Relaxed crystal structures

CaPd2B2C (I4/mmm), relaxed in PBEsol:
{"group": "I4/mmm", "cell": {"a": 3.798, "c": 10.437}, "sites": [["Ca", "2a", 0, 0, 0], ["Pd", "4d", 0, 0.5, 0.25], ["B", "4e", 0, 0, 0.3599], ["C", "2b", 0, 0, 0.5]]}

YBe2B2C (I4/mmm), relaxed in PBEsol:
{"group": "I4/mmm", "cell": {"a": 3.402, "c": 10.569}, "sites": [["Y", "2a", 0, 0, 0], ["Be", "4d", 0, 0.5, 0.25], ["B", "4e", 0, 0, 0.361], ["C", "2b", 0, 0, 0.5]]}

LaPt2Be2C (I4/mmm), relaxed in PBEsol:
{"group": "I4/mmm", "cell": {"a": 3.869, "c": 11.646}, "sites": [["La", "2a", 0, 0, 0], ["Pt", "4d", 0, 0.5, 0.25], ["Be", "4e", 0, 0, 0.3569], ["C", "2b", 0, 0, 0.5]]}

LaPt2Be2C (I4/mmm), relaxed in r2SCAN:
{"group": "I4/mmm", "cell": {"a": 3.903, "c": 11.681}, "sites": [["La", "2a", 0, 0, 0], ["Pt", "4d", 0, 0.5, 0.25], ["Be", "4e", 0, 0, 0.357], ["C", "2b", 0, 0, 0.5]]}

YNi2Be2C (I4/mmm), relaxed in r2SCAN:
{"group": "I4/mmm", "cell": {"a": 3.54, "c": 11.687}, "sites": [["Y", "2a", 0, 0, 0], ["Ni", "4d", 0, 0.5, 0.25], ["Be", "4e", 0, 0, 0.3584], ["C", "2b", 0, 0, 0.5]]}

LaPd2Be2C (I4/mmm), relaxed in r2SCAN:
{"group": "I4/mmm", "cell": {"a": 3.922, "c": 11.607}, "sites": [["La", "2a", 0, 0, 0], ["Pd", "4d", 0, 0.5, 0.25], ["Be", "4e", 0, 0, 0.3573], ["C", "2b", 0, 0, 0.5]]}

AcPt2Be2C (I4/mmm), relaxed in PBEsol:
{"group": "I4/mmm", "cell": {"a": 3.947, "c": 11.595}, "sites": [["Ac", "2a", 0, 0, 0], ["Pt", "4d", 0, 0.5, 0.25], ["Be", "4e", 0, 0, 0.3552], ["C", "2b", 0, 0, 0.5]]}

YPt2Be2C (I4/mmm), relaxed in r2SCAN:
{"group": "I4/mmm", "cell": {"a": 3.776, "c": 11.867}, "sites": [["Y", "2a", 0, 0, 0], ["Pt", "4d", 0, 0.5, 0.25], ["Be", "4e", 0, 0, 0.3605], ["C", "2b", 0, 0, 0.5]]}
